Relaxed structures from a DFT study of the etch step (*O)3SiF + HCOOH(g) → (*O)2SiF(OCHO) + *OH (HCOOH breaking the Si-O back bond) on α-cristobalite SiO2(101) with 4.9 single silanols per nm²

They can include metastable forms, forms that only their symmetry keeps from distorting, and reference structures, such as a clean host or a free molecule. Many lattices were held, and may come from another functional. Learned potentials proposed many of the starting structures, and made any amorphous part.

A slab (1 C, 1 F, 17 H, 65 O and 32 Si atoms), relaxed in r2SCAN+rVV10 with the first 40 atoms held:
116
Lattice="12.8567 0 0 -2.0524 12.6918 0 0 0 25" pbc="T T F"
H 7.08 2.814 6
H 3.353 5.987 6
H -0.375 9.16 6
H 8.755 12.333 6
H 1.73 0.184 6.474
H 10.859 3.357 6.474
H 7.132 6.53 6.474
H 3.405 9.703 6.474
O 5.86 1.102 7.332
O 2.133 4.275 7.332
O 11.262 7.448 7.332
O 7.535 10.621 7.332
Si 6.589 2.542 7.355
Si 2.862 5.715 7.355
Si -0.866 8.888 7.355
Si 8.264 12.061 7.355
Si 2.254 0.295 7.843
O 9.267 0.518 7.774
Si 11.383 3.467 7.843
O 5.539 3.691 7.774
Si 7.656 6.64 7.843
O 1.812 6.864 7.774
Si 3.929 9.813 7.843
O 10.941 10.037 7.774
O 0 2.816 7.898
O 9.129 5.989 7.898
O 5.402 9.162 7.898
O 1.675 12.335 7.898
Si 5.232 0.017 8.345
O 2.383 1.84 8.29
Si 1.505 3.19 8.345
O 11.512 5.013 8.29
Si 10.634 6.363 8.345
O 7.785 8.186 8.29
Si 6.907 9.536 8.345
O 4.058 11.358 8.29
O 7.806 2.577 8.414
O 4.078 5.75 8.414
O 0.351 8.923 8.414
O 9.481 12.096 8.414
Si 9.108 1.723 8.85
Si 5.38 4.893 8.848
O 10.41 2.676 8.867
O 6.68 5.851 8.864
Si 1.649 8.064 8.853
O 2.953 9.02 8.865
Si 10.778 11.236 8.853
O -0.774 12.191 8.867
O 5.225 0.644 9.835
O 1.531 3.823 9.828
O 10.674 7.025 9.811
O 6.928 10.169 9.83
O 5.209 4.298 10.339
O 1.45 7.476 10.343
O 10.55 10.658 10.343
O 8.926 1.177 10.366
O 9.197 5.362 11.187
Si 9.992 6.776 11.244
Si 4.561 0.425 11.291
O 0.086 2.157 11.254
Si 0.868 3.578 11.274
O 5.431 8.578 11.295
Si 6.278 9.953 11.288
O 1.719 11.705 11.304
O 3.592 1.662 11.649
O -0.159 4.784 11.599
O 8.969 7.977 11.575
O 5.32 11.217 11.612
Si 9.431 1.427 11.883
Si 5.688 4.561 11.863
Si 1.934 7.686 11.876
Si 11.053 10.845 11.872
O -0.338 10.204 12.05
O 7.156 3.943 12.144
O 3.401 7.056 12.102
O 10.873 0.773 12.155
O 5.818 6.136 12.18
O 2.059 9.255 12.237
O 9.552 2.986 12.277
O -1.672 12.409 12.253
O 5.749 0.418 12.395
Si 12.437 1.109 12.389
O 2.016 3.603 12.411
Si 8.698 4.358 12.362
O 11.145 6.777 12.376
Si 4.933 7.475 12.384
O 7.438 9.95 12.41
Si 1.186 10.608 12.383
Si -0.392 5.915 12.739
Si 5.061 12.341 12.726
Si 3.37 2.8 12.793
O 4.635 3.814 12.832
O 0.88 6.908 12.83
Si 8.751 9.069 12.756
O 10.017 10.072 12.843
O 8.339 0.706 12.866
O 8.929 5.103 13.795
O -0.187 1.771 13.859
O 5.078 8.051 13.888
O 1.265 11.206 13.885
F 4.915 11.658 14.142
H 0.695 1.664 14.242
H 9.821 5.023 14.165
O -0.762 5.205 14.158
H 8.688 7.386 14.228
H 5.964 8.254 14.213
O 8.431 8.314 14.158
O 3.096 2.166 14.253
H 2.117 11.274 14.324
H -0.329 4.37 14.368
H 7.967 1.689 14.517
H 3.891 1.872 14.737
O 5.691 1.625 15.102
O 7.791 2.432 15.133
C 6.505 2.452 15.446
H 6.273 3.325 16.073

A slab (1 C, 1 F, 17 H, 65 O and 32 Si atoms), relaxed in r2SCAN+rVV10 with the first 40 atoms held:
116
Lattice="12.8567 0 0 -2.0524 12.6918 0 0 0 25" pbc="T T F"
H 7.08 2.814 6
H 3.353 5.987 6
H -0.375 9.16 6
H 8.755 12.333 6
H 1.73 0.184 6.474
H 10.859 3.357 6.474
H 7.132 6.53 6.474
H 3.405 9.703 6.474
O 5.86 1.102 7.332
O 2.133 4.275 7.332
O 11.262 7.448 7.332
O 7.535 10.621 7.332
Si 6.589 2.542 7.355
Si 2.862 5.715 7.355
Si -0.866 8.888 7.355
Si 8.264 12.061 7.355
Si 2.254 0.295 7.843
O 9.267 0.518 7.774
Si 11.383 3.467 7.843
O 5.539 3.691 7.774
Si 7.656 6.64 7.843
O 1.812 6.864 7.774
Si 3.929 9.813 7.843
O 10.941 10.037 7.774
O 0 2.816 7.898
O 9.129 5.989 7.898
O 5.402 9.162 7.898
O 1.675 12.335 7.898
Si 5.232 0.017 8.345
O 2.383 1.84 8.29
Si 1.505 3.19 8.345
O 11.512 5.013 8.29
Si 10.634 6.363 8.345
O 7.785 8.186 8.29
Si 6.907 9.536 8.345
O 4.058 11.358 8.29
O 7.806 2.577 8.414
O 4.078 5.75 8.414
O 0.351 8.923 8.414
O 9.481 12.096 8.414
Si 9.107 1.725 8.836
O 10.41 2.676 8.867
Si 5.379 4.892 8.851
O 6.68 5.849 8.863
Si 1.649 8.062 8.857
O 2.952 9.019 8.865
Si 10.775 11.237 8.854
O -0.773 12.188 8.868
O 5.273 0.645 9.834
O 1.524 3.819 9.829
O 10.691 7.021 9.811
O 6.928 10.147 9.844
O 8.914 1.157 10.338
O 5.203 4.292 10.339
O 1.448 7.472 10.347
O 10.52 10.683 10.349
O 0.056 2.15 11.239
O 9.171 5.383 11.175
Si 9.996 6.777 11.236
Si 4.603 0.443 11.287
Si 0.844 3.571 11.265
Si 6.329 10.021 11.339
O 1.777 11.713 11.285
O 5.385 8.705 11.407
O 3.586 1.668 11.573
O -0.191 4.766 11.588
O 8.99 7.986 11.562
O 5.604 11.42 11.689
Si 9.396 1.452 11.835
Si 5.654 4.587 11.868
Si 1.908 7.684 11.89
Si 11.041 10.868 11.872
O -0.331 10.281 11.996
O 5.78 6.173 12.127
O 3.387 7.098 12.133
O 10.817 0.78 12.168
O 9.533 3.011 12.216
O 7.127 3.981 12.171
Si 8.675 4.379 12.348
O 1.975 9.243 12.27
O -1.726 12.429 12.288
O 5.735 0.512 12.448
Si 12.383 1.129 12.388
O 1.995 3.599 12.402
O 11.135 6.764 12.381
Si 4.918 7.518 12.421
Si 1.192 10.644 12.364
O 7.494 9.921 12.454
Si 3.353 2.778 12.735
Si -0.409 5.889 12.738
O 8.228 0.838 12.839
O 4.587 3.823 12.822
O 0.87 6.867 12.831
Si 8.801 9.041 12.777
O 10.065 10.048 12.864
Si 4.844 12.162 12.924
F 3.898 10.867 13.287
H 8.133 1.385 13.724
O -0.25 1.829 13.845
O 8.947 5.08 13.796
O 1.256 11.303 13.857
O 5.098 7.966 13.964
H 9.86 5.026 14.12
O -0.788 5.162 14.149
H 3.328 1.101 14.219
H 0.654 1.789 14.188
O 3.062 2.027 14.154
H 8.743 7.322 14.216
O 8.521 8.262 14.173
H -0.423 4.283 14.307
H 5.993 8.145 14.275
H 2.111 11.131 14.274
O 5.131 12.239 14.645
O 7.901 1.63 15.126
C 7.521 0.512 15.454
H 7.434 0.23 16.51

A slab (1 C, 1 F, 17 H, 65 O and 32 Si atoms), relaxed in r2SCAN+rVV10 with the first 40 atoms held:
116
Lattice="12.8567 0 0 -2.0524 12.6918 0 0 0 25" pbc="T T F"
H 7.08 2.814 6
H 3.353 5.987 6
H -0.375 9.16 6
H 8.755 12.333 6
H 1.73 0.184 6.474
H 10.859 3.357 6.474
H 7.132 6.53 6.474
H 3.405 9.703 6.474
O 5.86 1.102 7.332
O 2.133 4.275 7.332
O 11.262 7.448 7.332
O 7.535 10.621 7.332
Si 6.589 2.542 7.355
Si 2.862 5.715 7.355
Si -0.866 8.888 7.355
Si 8.264 12.061 7.355
Si 2.254 0.295 7.843
O 9.267 0.518 7.774
Si 11.383 3.467 7.843
O 5.539 3.691 7.774
Si 7.656 6.64 7.843
O 1.812 6.864 7.774
Si 3.929 9.813 7.843
O 10.941 10.037 7.774
O 0 2.816 7.898
O 9.129 5.989 7.898
O 5.402 9.162 7.898
O 1.675 12.335 7.898
Si 5.232 0.017 8.345
O 2.383 1.84 8.29
Si 1.505 3.19 8.345
O 11.512 5.013 8.29
Si 10.634 6.363 8.345
O 7.785 8.186 8.29
Si 6.907 9.536 8.345
O 4.058 11.358 8.29
O 7.806 2.577 8.414
O 4.078 5.75 8.414
O 0.351 8.923 8.414
O 9.481 12.096 8.414
Si 9.107 1.725 8.835
O 10.41 2.676 8.867
Si 5.379 4.892 8.851
O 6.68 5.849 8.863
Si 1.649 8.063 8.857
O 2.952 9.02 8.865
Si 10.776 11.237 8.854
O -0.773 12.188 8.868
O 5.274 0.645 9.834
O 1.523 3.821 9.828
O 10.692 7.021 9.811
O 6.923 10.147 9.845
O 8.916 1.155 10.336
O 5.203 4.289 10.338
O 1.449 7.475 10.348
O 10.521 10.683 10.349
O 0.058 2.151 11.24
O 9.17 5.383 11.174
Si 9.995 6.777 11.235
Si 4.604 0.442 11.286
Si 0.843 3.573 11.263
Si 6.327 10.023 11.342
O 1.779 11.711 11.284
O 5.385 8.705 11.41
O 3.585 1.667 11.572
O -0.193 4.767 11.587
O 8.99 7.987 11.561
O 5.601 11.421 11.696
Si 9.398 1.452 11.832
Si 5.654 4.583 11.868
Si 1.909 7.685 11.891
Si 11.042 10.868 11.872
O -0.33 10.281 11.998
O 5.78 6.17 12.126
O 3.388 7.098 12.134
O 10.819 0.779 12.164
O 9.535 3.01 12.212
O 7.127 3.978 12.171
Si 8.676 4.378 12.347
O 1.979 9.244 12.273
O -1.724 12.429 12.288
Si 12.385 1.129 12.387
O 1.996 3.605 12.398
O 11.134 6.764 12.382
Si 4.919 7.516 12.422
Si 1.193 10.644 12.365
O 5.733 0.512 12.45
O 7.496 9.924 12.452
Si 3.35 2.777 12.732
Si -0.409 5.89 12.738
O 8.23 0.84 12.835
O 4.588 3.818 12.822
O 0.87 6.868 12.831
Si 8.801 9.042 12.776
O 10.066 10.047 12.864
Si 4.847 12.171 12.933
F 3.914 10.873 13.315
H 8.128 1.404 13.712
O -0.251 1.829 13.845
O 8.947 5.079 13.794
O 1.26 11.306 13.857
O 5.103 7.958 13.966
O 3.047 2.026 14.148
H 9.859 5.024 14.12
O -0.786 5.161 14.148
H 3.316 1.102 14.217
H 0.653 1.791 14.188
H 8.746 7.323 14.215
O 8.519 8.262 14.171
H -0.423 4.281 14.304
H 6.001 8.124 14.277
H 2.115 11.136 14.273
O 5.12 12.282 14.658
O 7.891 1.684 15.096
C 7.503 0.574 15.447
H 7.405 0.32 16.509

A slab (1 C, 1 F, 17 H, 65 O and 32 Si atoms), relaxed in r2SCAN+rVV10 with the first 40 atoms held:
116
Lattice="12.8567 0 0 -2.0524 12.6918 0 0 0 25" pbc="T T F"
H 7.08 2.814 6
H 3.353 5.987 6
H -0.375 9.16 6
H 8.755 12.333 6
H 1.73 0.184 6.474
H 10.859 3.357 6.474
H 7.132 6.53 6.474
H 3.405 9.703 6.474
O 5.86 1.102 7.332
O 2.133 4.275 7.332
O 11.262 7.448 7.332
O 7.535 10.621 7.332
Si 6.589 2.542 7.355
Si 2.862 5.715 7.355
Si -0.866 8.888 7.355
Si 8.264 12.061 7.355
Si 2.254 0.295 7.843
O 9.267 0.518 7.774
Si 11.383 3.467 7.843
O 5.539 3.691 7.774
Si 7.656 6.64 7.843
O 1.812 6.864 7.774
Si 3.929 9.813 7.843
O 10.941 10.037 7.774
O 0 2.816 7.898
O 9.129 5.989 7.898
O 5.402 9.162 7.898
O 1.675 12.335 7.898
Si 5.232 0.017 8.345
O 2.383 1.84 8.29
Si 1.505 3.19 8.345
O 11.512 5.013 8.29
Si 10.634 6.363 8.345
O 7.785 8.186 8.29
Si 6.907 9.536 8.345
O 4.058 11.358 8.29
O 7.806 2.577 8.414
O 4.078 5.75 8.414
O 0.351 8.923 8.414
O 9.481 12.096 8.414
Si 9.113 1.723 8.841
Si 5.38 4.893 8.846
O 10.408 2.682 8.858
O 6.677 5.852 8.862
Si 1.648 8.059 8.859
O 2.95 9.02 8.866
Si 10.771 11.237 8.857
O -0.771 12.182 8.868
O 1.543 3.822 9.826
O 10.714 7.038 9.802
O 6.903 10.159 9.847
O 5.235 0.617 9.851
O 8.973 1.15 10.342
O 5.218 4.281 10.332
O 1.459 7.438 10.339
O 10.468 10.708 10.352
O 0.059 2.172 11.24
O 9.016 5.583 11.162
Si 9.99 6.873 11.22
Si 4.544 0.403 11.293
Si 0.857 3.582 11.259
Si 6.306 9.986 11.335
O 1.715 11.683 11.322
O 5.388 8.652 11.373
O 9.081 8.156 11.524
O 3.588 1.66 11.616
O -0.183 4.777 11.56
O 5.488 11.331 11.742
Si 9.444 1.6 11.822
O 9.671 3.2 11.919
Si 5.684 4.563 11.857
Si 1.886 7.662 11.89
Si 10.996 10.909 11.872
O -0.413 10.237 11.955
O 5.785 6.145 12.137
O 7.165 3.948 12.154
O 3.377 7.104 12.16
O 1.888 9.219 12.246
O 10.815 0.878 12.254
Si 8.707 4.448 12.269
O -1.724 12.469 12.26
Si 12.399 1.171 12.413
O 2.012 3.61 12.398
O 11.11 6.749 12.379
Si 4.919 7.491 12.419
Si 1.092 10.608 12.387
O 5.699 0.39 12.455
O 7.448 9.934 12.466
Si -0.43 5.873 12.725
H 7.508 1.811 12.812
Si 3.36 2.792 12.761
O 4.638 3.789 12.819
O 0.855 6.84 12.835
Si 8.794 9.12 12.789
O 8.256 1.2 12.862
O 10.005 10.178 12.92
Si 4.59 11.869 12.949
F 3.659 10.638 13.336
O 8.995 5.016 13.767
O -0.164 1.866 13.858
O 5.146 7.974 13.946
O 1.017 11.235 13.874
H 9.921 4.969 14.061
O -0.822 5.121 14.12
O 8.498 8.276 14.143
H 0.736 1.763 14.202
O 3.052 2.12 14.206
H 8.868 7.39 14.234
H 6.059 8.064 14.247
H -0.436 4.251 14.282
H 1.829 11.435 14.356
O 5.268 12.127 14.455
H 3.683 1.497 14.588
O 3.277 12.638 15.389
C 4.468 12.44 15.473
H 5.032 12.508 16.412

A slab (1 C, 1 F, 17 H, 65 O and 32 Si atoms), relaxed in r2SCAN+rVV10 with the first 40 atoms held:
116
Lattice="12.8567 0 0 -2.0524 12.6918 0 0 0 25" pbc="T T F"
H 7.08 2.814 6
H 3.353 5.987 6
H -0.375 9.16 6
H 8.755 12.333 6
H 1.73 0.184 6.474
H 10.859 3.357 6.474
H 7.132 6.53 6.474
H 3.405 9.703 6.474
O 5.86 1.102 7.332
O 2.133 4.275 7.332
O 11.262 7.448 7.332
O 7.535 10.621 7.332
Si 6.589 2.542 7.355
Si 2.862 5.715 7.355
Si -0.866 8.888 7.355
Si 8.264 12.061 7.355
Si 2.254 0.295 7.843
O 9.267 0.518 7.774
Si 11.383 3.467 7.843
O 5.539 3.691 7.774
Si 7.656 6.64 7.843
O 1.812 6.864 7.774
Si 3.929 9.813 7.843
O 10.941 10.037 7.774
O 0 2.816 7.898
O 9.129 5.989 7.898
O 5.402 9.162 7.898
O 1.675 12.335 7.898
Si 5.232 0.017 8.345
O 2.383 1.84 8.29
Si 1.505 3.19 8.345
O 11.512 5.013 8.29
Si 10.634 6.363 8.345
O 7.785 8.186 8.29
Si 6.907 9.536 8.345
O 4.058 11.358 8.29
O 7.806 2.577 8.414
O 4.078 5.75 8.414
O 0.351 8.923 8.414
O 9.481 12.096 8.414
Si 9.106 1.721 8.85
Si 5.379 4.894 8.84
O 10.409 2.676 8.866
O 6.682 5.848 8.867
Si 1.65 8.064 8.855
O 2.953 9.021 8.866
Si 10.778 11.237 8.855
O -0.773 12.192 8.866
O 5.236 0.641 9.837
O 1.548 3.816 9.83
O 10.675 7 9.824
O 6.916 10.175 9.829
O 5.183 4.289 10.323
O 8.908 1.16 10.351
O 1.463 7.479 10.35
O 10.563 10.672 10.352
Si 4.591 0.389 11.294
O 0.085 2.167 11.263
Si 0.883 3.575 11.276
O 9.24 5.351 11.275
Si 10.026 6.766 11.276
O 5.499 8.521 11.288
Si 6.284 9.936 11.293
O 1.762 11.663 11.286
O -0.122 4.793 11.599
O 9.007 7.972 11.598
O 3.574 1.597 11.652
O 5.273 11.146 11.653
Si 5.718 4.515 11.828
Si 9.429 1.367 11.871
Si 1.974 7.664 11.879
Si 11.074 10.855 11.88
O 7.175 3.856 12.047
O -0.315 10.21 12.048
O 10.887 0.711 12.065
O 3.446 7.035 12.078
O 5.853 6.076 12.194
O 9.571 2.927 12.269
O 2.081 9.228 12.267
O -1.648 12.416 12.282
O 5.766 0.417 12.407
Si 12.425 1.099 12.376
O 2.043 3.573 12.41
Si 8.703 4.289 12.371
O 11.193 6.778 12.396
Si 4.982 7.431 12.376
O 7.462 9.955 12.398
Si 1.216 10.587 12.379
O 8.376 0.614 12.837
Si 3.397 2.769 12.754
O 4.671 3.759 12.808
Si -0.346 5.906 12.759
O 0.943 6.875 12.846
Si 8.772 9.079 12.761
Si 5.068 12.309 12.754
O 10.043 10.075 12.852
O 8.89 4.998 13.826
O -0.156 1.695 13.863
O 5.121 8.003 13.882
O 1.323 11.227 13.867
H -0.391 2.611 14.054
O -0.597 5.142 14.175
H 6.005 8.221 14.204
O 8.434 8.334 14.166
F 4.863 11.636 14.167
O 3.335 2.162 14.274
H 8.75 7.428 14.27
H 2.139 11.092 14.358
H 2.573 1.614 14.498
H 11.343 5.162 14.476
H 8.475 4.476 14.555
H 4.934 1.926 15.024
H 5.74 3.888 15.121
O 5.894 1.854 15.24
C 6.447 3.051 15.241
O 7.643 3.208 15.365

A slab (1 C, 1 F, 17 H, 65 O and 32 Si atoms), relaxed in r2SCAN+rVV10 with the first 40 atoms held:
116
Lattice="12.8567 0 0 -2.0524 12.6918 0 0 0 25" pbc="T T F"
H 7.08 2.814 6
H 3.353 5.987 6
H -0.375 9.16 6
H 8.755 12.333 6
H 1.73 0.184 6.474
H 10.859 3.357 6.474
H 7.132 6.53 6.474
H 3.405 9.703 6.474
O 5.86 1.102 7.332
O 2.133 4.275 7.332
O 11.262 7.448 7.332
O 7.535 10.621 7.332
Si 6.589 2.542 7.355
Si 2.862 5.715 7.355
Si -0.866 8.888 7.355
Si 8.264 12.061 7.355
Si 2.254 0.295 7.843
O 9.267 0.518 7.774
Si 11.383 3.467 7.843
O 5.539 3.691 7.774
Si 7.656 6.64 7.843
O 1.812 6.864 7.774
Si 3.929 9.813 7.843
O 10.941 10.037 7.774
O 0 2.816 7.898
O 9.129 5.989 7.898
O 5.402 9.162 7.898
O 1.675 12.335 7.898
Si 5.232 0.017 8.345
O 2.383 1.84 8.29
Si 1.505 3.19 8.345
O 11.512 5.013 8.29
Si 10.634 6.363 8.345
O 7.785 8.186 8.29
Si 6.907 9.536 8.345
O 4.058 11.358 8.29
O 7.806 2.577 8.414
O 4.078 5.75 8.414
O 0.351 8.923 8.414
O 9.481 12.096 8.414
Si 9.105 1.721 8.847
Si 5.379 4.894 8.84
O 10.41 2.673 8.868
O 6.682 5.848 8.867
Si 1.651 8.065 8.852
O 2.953 9.023 8.865
Si 10.778 11.236 8.851
O -0.775 12.193 8.868
O 5.249 0.645 9.835
O 1.513 3.808 9.84
O 10.684 7.002 9.822
O 6.93 10.182 9.826
O 8.899 1.144 10.341
O 5.184 4.29 10.323
O 1.475 7.476 10.344
O 10.565 10.644 10.338
Si 4.617 0.388 11.296
O 0.145 2.153 11.346
Si 0.906 3.582 11.32
O 9.308 5.32 11.281
Si 10.067 6.749 11.285
O 5.556 8.497 11.275
Si 6.319 9.921 11.294
O 1.778 11.669 11.281
O 9.022 7.933 11.616
O 3.608 1.596 11.67
O -0.106 4.78 11.689
O 5.292 11.112 11.671
Si 5.762 4.502 11.815
Si 9.447 1.333 11.851
Si 2.019 7.671 11.86
Si 11.105 10.811 11.856
O 10.902 0.652 12.012
O 7.22 3.835 11.989
O 3.489 7.029 12.037
O -0.279 10.172 12
O 5.898 6.06 12.195
O 2.144 9.239 12.234
O 9.604 2.885 12.259
O -1.622 12.373 12.255
O 5.797 0.4 12.404
Si 12.429 1.044 12.369
O 2.112 3.602 12.403
Si 8.745 4.254 12.357
O 11.24 6.793 12.392
Si 5.022 7.413 12.36
O 7.504 9.947 12.391
Si 1.242 10.572 12.355
O 8.411 0.578 12.838
Si 3.447 2.78 12.76
O 4.742 3.74 12.817
Si -0.296 5.946 12.813
O 0.995 6.912 12.845
Si 8.802 9.057 12.763
O 10.087 10.037 12.847
Si 5.092 12.285 12.76
O 8.901 4.94 13.822
O -0.251 1.684 13.857
O 5.144 7.992 13.865
O 1.31 11.194 13.854
H 6.027 8.188 14.202
O 8.452 8.344 14.181
F 4.884 11.629 14.18
O 3.371 2.185 14.286
O -0.476 5.346 14.302
H 8.821 7.466 14.334
H 2.123 11.073 14.353
H 2.57 1.71 14.531
H 8.505 4.399 14.547
H 11.528 4.944 14.496
H 12.163 1.252 14.591
H 4.948 1.919 15.05
H 5.814 3.856 15.122
O 5.904 1.82 15.274
C 6.494 2.999 15.255
O 7.695 3.122 15.375

A slab (1 C, 1 F, 17 H, 65 O and 32 Si atoms), relaxed in r2SCAN+rVV10 with the first 40 atoms held:
116
Lattice="12.8567 0 0 -2.0524 12.6918 0 0 0 25" pbc="T T F"
H 7.08 2.814 6
H 3.353 5.987 6
H -0.375 9.16 6
H 8.755 12.333 6
H 1.73 0.184 6.474
H 10.859 3.357 6.474
H 7.132 6.53 6.474
H 3.405 9.703 6.474
O 5.86 1.102 7.332
O 2.133 4.275 7.332
O 11.262 7.448 7.332
O 7.535 10.621 7.332
Si 6.589 2.542 7.355
Si 2.862 5.715 7.355
Si -0.866 8.888 7.355
Si 8.264 12.061 7.355
Si 2.254 0.295 7.843
O 9.267 0.518 7.774
Si 11.383 3.467 7.843
O 5.539 3.691 7.774
Si 7.656 6.64 7.843
O 1.812 6.864 7.774
Si 3.929 9.813 7.843
O 10.941 10.037 7.774
O 0 2.816 7.898
O 9.129 5.989 7.898
O 5.402 9.162 7.898
O 1.675 12.335 7.898
Si 5.232 0.017 8.345
O 2.383 1.84 8.29
Si 1.505 3.19 8.345
O 11.512 5.013 8.29
Si 10.634 6.363 8.345
O 7.785 8.186 8.29
Si 6.907 9.536 8.345
O 4.058 11.358 8.29
O 7.806 2.577 8.414
O 4.078 5.75 8.414
O 0.351 8.923 8.414
O 9.481 12.096 8.414
Si 5.373 4.892 8.844
Si 9.107 1.723 8.852
O 10.41 2.676 8.868
O 6.681 5.842 8.868
Si 1.651 8.064 8.852
O 2.953 9.023 8.864
Si 10.779 11.236 8.855
O -0.773 12.191 8.866
O 5.241 0.65 9.832
O 1.531 3.837 9.819
O 10.693 6.995 9.827
O 6.938 10.164 9.832
O 5.132 4.291 10.321
O 1.473 7.475 10.342
O 8.927 1.183 10.373
O 10.558 10.67 10.351
O 0.118 2.149 11.24
O 9.219 5.367 11.245
Si 4.589 0.405 11.287
Si 0.883 3.58 11.269
Si 10.049 6.76 11.283
O 5.505 8.528 11.303
Si 6.316 9.924 11.298
O 1.758 11.682 11.279
O -0.149 4.768 11.62
O 9.038 7.976 11.6
O 5.335 11.168 11.636
O 3.6 1.622 11.66
Si 5.678 4.504 11.825
Si 9.434 1.417 11.893
Si 1.972 7.68 11.871
Si 11.081 10.854 11.875
O 7.147 3.841 11.966
O -0.308 10.214 12.033
O 10.889 0.781 12.144
O 3.443 7.05 12.089
O 5.839 6.066 12.185
O 2.098 9.25 12.235
O 9.53 2.969 12.325
Si 8.645 4.326 12.334
O -1.653 12.418 12.267
O 5.779 0.401 12.39
Si 12.453 1.118 12.383
O 2.056 3.609 12.379
O 11.193 6.742 12.42
Si 4.982 7.427 12.383
O 7.486 9.944 12.409
Si 1.221 10.598 12.368
Si 5.08 12.307 12.736
Si 3.373 2.771 12.787
O 4.674 3.745 12.843
Si -0.328 5.89 12.786
O 0.922 6.916 12.824
Si 8.801 9.07 12.771
O 8.359 0.672 12.878
O 10.06 10.08 12.862
O -0.189 1.807 13.844
O 8.739 5.093 13.77
O 5.144 7.99 13.891
O 1.312 11.219 13.862
H 0.704 1.759 14.214
O 3.035 2.153 14.243
O -0.496 5.192 14.232
H 6.038 8.181 14.204
O 8.467 8.321 14.173
F 4.914 11.637 14.156
H -0.488 4.229 14.266
H 8.799 7.418 14.271
H 2.146 11.167 14.337
H 7.863 1.828 14.479
H 8.554 4.534 14.534
H 3.777 1.75 14.725
O 7.568 2.648 14.933
O 5.622 1.534 15.13
C 6.278 2.536 15.261
H 5.901 3.484 15.669

A slab (1 C, 1 F, 17 H, 65 O and 32 Si atoms), relaxed in r2SCAN+rVV10 with the first 40 atoms held:
116
Lattice="12.8567 0 0 -2.0524 12.6918 0 0 0 25" pbc="T T F"
H 7.08 2.814 6
H 3.353 5.987 6
H -0.375 9.16 6
H 8.755 12.333 6
H 1.73 0.184 6.474
H 10.859 3.357 6.474
H 7.132 6.53 6.474
H 3.405 9.703 6.474
O 5.86 1.102 7.332
O 2.133 4.275 7.332
O 11.262 7.448 7.332
O 7.535 10.621 7.332
Si 6.589 2.542 7.355
Si 2.862 5.715 7.355
Si -0.866 8.888 7.355
Si 8.264 12.061 7.355
Si 2.254 0.295 7.843
O 9.267 0.518 7.774
Si 11.383 3.467 7.843
O 5.539 3.691 7.774
Si 7.656 6.64 7.843
O 1.812 6.864 7.774
Si 3.929 9.813 7.843
O 10.941 10.037 7.774
O 0 2.816 7.898
O 9.129 5.989 7.898
O 5.402 9.162 7.898
O 1.675 12.335 7.898
Si 5.232 0.017 8.345
O 2.383 1.84 8.29
Si 1.505 3.19 8.345
O 11.512 5.013 8.29
Si 10.634 6.363 8.345
O 7.785 8.186 8.29
Si 6.907 9.536 8.345
O 4.058 11.358 8.29
O 7.806 2.577 8.414
O 4.078 5.75 8.414
O 0.351 8.923 8.414
O 9.481 12.096 8.414
Si 9.111 1.723 8.846
O 10.409 2.68 8.866
Si 5.378 4.891 8.854
O 6.68 5.848 8.865
Si 1.65 8.064 8.857
O 2.953 9.021 8.865
Si 10.777 11.236 8.852
O -0.772 12.188 8.867
O 5.229 0.629 9.847
O 1.531 3.856 9.808
O 10.67 7.019 9.816
O 6.917 10.167 9.832
O 5.2 4.293 10.346
O 10.534 10.663 10.34
O 8.95 1.151 10.351
O 1.455 7.487 10.352
O 0.149 2.144 11.225
O 9.181 5.372 11.204
Si 4.59 0.41 11.314
Si 0.876 3.592 11.252
Si 9.988 6.776 11.251
O 5.461 8.537 11.294
Si 6.275 9.931 11.289
O 1.774 11.681 11.358
O -0.183 4.764 11.589
O 8.977 7.987 11.584
O 5.282 11.168 11.629
O 3.594 1.624 11.682
Si 9.471 1.407 11.864
Si 5.687 4.525 11.876
Si 1.932 7.679 11.892
Si 11.066 10.841 11.86
O -0.333 10.173 11.994
O 10.926 0.781 12.136
O 7.161 3.911 12.13
O 3.403 7.056 12.112
O 9.575 2.974 12.221
O 5.805 6.097 12.213
O -1.631 12.403 12.244
O 2.043 9.237 12.293
O 5.787 0.434 12.421
Si 12.489 1.111 12.372
O 2.05 3.662 12.356
Si 8.701 4.327 12.351
O 11.14 6.767 12.386
Si 4.94 7.451 12.393
O 7.442 9.962 12.405
Si 1.17 10.594 12.411
Si -0.4 5.892 12.736
Si 5.105 12.342 12.706
O 8.404 0.651 12.825
Si 3.346 2.795 12.785
O 0.88 6.873 12.827
Si 8.757 9.087 12.756
O 10.028 10.083 12.844
O 4.649 3.755 12.85
O -0.117 1.795 13.828
O 8.934 5.011 13.814
O 5.108 8.047 13.889
O 1.136 11.181 13.911
H 0.801 1.782 14.145
H 9.848 4.98 14.138
O -0.767 5.166 14.149
O 2.919 2.188 14.223
H 6.008 8.188 14.209
O 8.422 8.346 14.163
F 4.969 11.667 14.151
H -0.373 4.301 14.317
H 8.737 7.441 14.275
H 1.854 11.693 14.303
H 3.509 1.567 14.697
O 4.638 0.458 15.407
H 4.673 12.217 15.822
C 5.368 0.702 16.349
O 6.523 0.12 16.576
H 5.133 1.447 17.12
